Relaxed point defects in Sr3Mg4Si4 (Immm)

Each is one defect in a periodic cell, named by the atoms that it adds and removes. Nearby atoms may have rearranged, and its site needn't be the most stable one. Unless it was free, the lattice is the bulk crystal's, which may come from another functional.

One interstitial Fe atom (FeMg24Si24Sr18, net moment 2.7 μB), relaxed in r2SCAN with the lattice free:
67
Lattice="0 -14.7681 0.082 -7.0026 11.0344 7.5821 -7.0027 -11.0344 -7.5821" pbc="T T T"
Fe -6.999 -12.712 -6.223
Sr -6.999 -22.067 -5.724
Sr -6.999 -15.234 -5.558
Mg -9.332 -9.577 -5.019
Mg -4.665 -9.577 -5.019
Mg -9.331 -19.922 -4.885
Mg -4.667 -19.922 -4.885
Mg -9.329 -12.622 -4.842
Mg -4.668 -12.622 -4.842
Si -6.999 -11.083 -4.371
Si -6.999 -18.41 -4.215
Si -9.321 -7.37 -3.284
Si -4.676 -7.37 -3.284
Si -9.378 -14.839 -3.156
Si -4.62 -14.839 -3.156
Mg -6.999 -13.305 -2.598
Mg -6.999 -8.824 -2.607
Mg -6.999 -5.834 -2.585
Mg -6.999 -16.273 -2.414
Sr -9.319 -11.025 -1.742
Sr -4.678 -11.025 -1.742
Sr -9.393 -3.628 -1.739
Sr -4.605 -3.628 -1.739
Si -11.666 -12.25 0.04
Si -6.999 -12.325 0.037
Si -2.332 -12.25 0.04
Si -6.999 -9.813 0.038
Sr -14.002 -7.426 0.041
Sr -9.316 -7.368 0.04
Sr -4.681 -7.368 0.04
Si -6.999 -4.924 0.028
Si -6.999 -2.43 0.046
Sr -9.368 -14.731 0.102
Sr -4.63 -14.731 0.102
Si -11.654 -9.771 0.055
Si -2.344 -9.771 0.055
Si -11.646 -4.977 0.061
Si -2.352 -4.977 0.061
Si -11.886 -2.442 0.156
Si -2.111 -2.442 0.156
Sr -9.321 -3.679 1.837
Sr -4.676 -3.679 1.837
Sr -9.333 -11.06 1.861
Sr -4.665 -11.06 1.861
Mg -6.999 -1.456 2.617
Mg -6.999 1.496 2.583
Mg -6.999 -8.89 2.683
Mg -11.517 -5.974 2.692
Mg -2.481 -5.974 2.692
Mg -6.999 -5.918 2.658
Si -9.357 -0.006 3.296
Si -4.641 -0.006 3.296
Si -9.294 -7.427 3.397
Si -4.704 -7.427 3.397
Si -6.999 -3.669 4.288
Si -6.999 3.661 4.313
Mg -9.363 -2.194 5.008
Mg -4.635 -2.194 5.008
Mg -9.362 2.194 4.998
Mg -4.635 2.194 4.998
Mg -9.344 5.133 5.018
Mg -4.653 5.133 5.018
Mg -9.249 -5.188 5.092
Mg -4.749 -5.188 5.092
Sr -6.999 0.073 5.798
Sr -6.999 7.287 5.862
Sr -6.999 -3.315 7.394
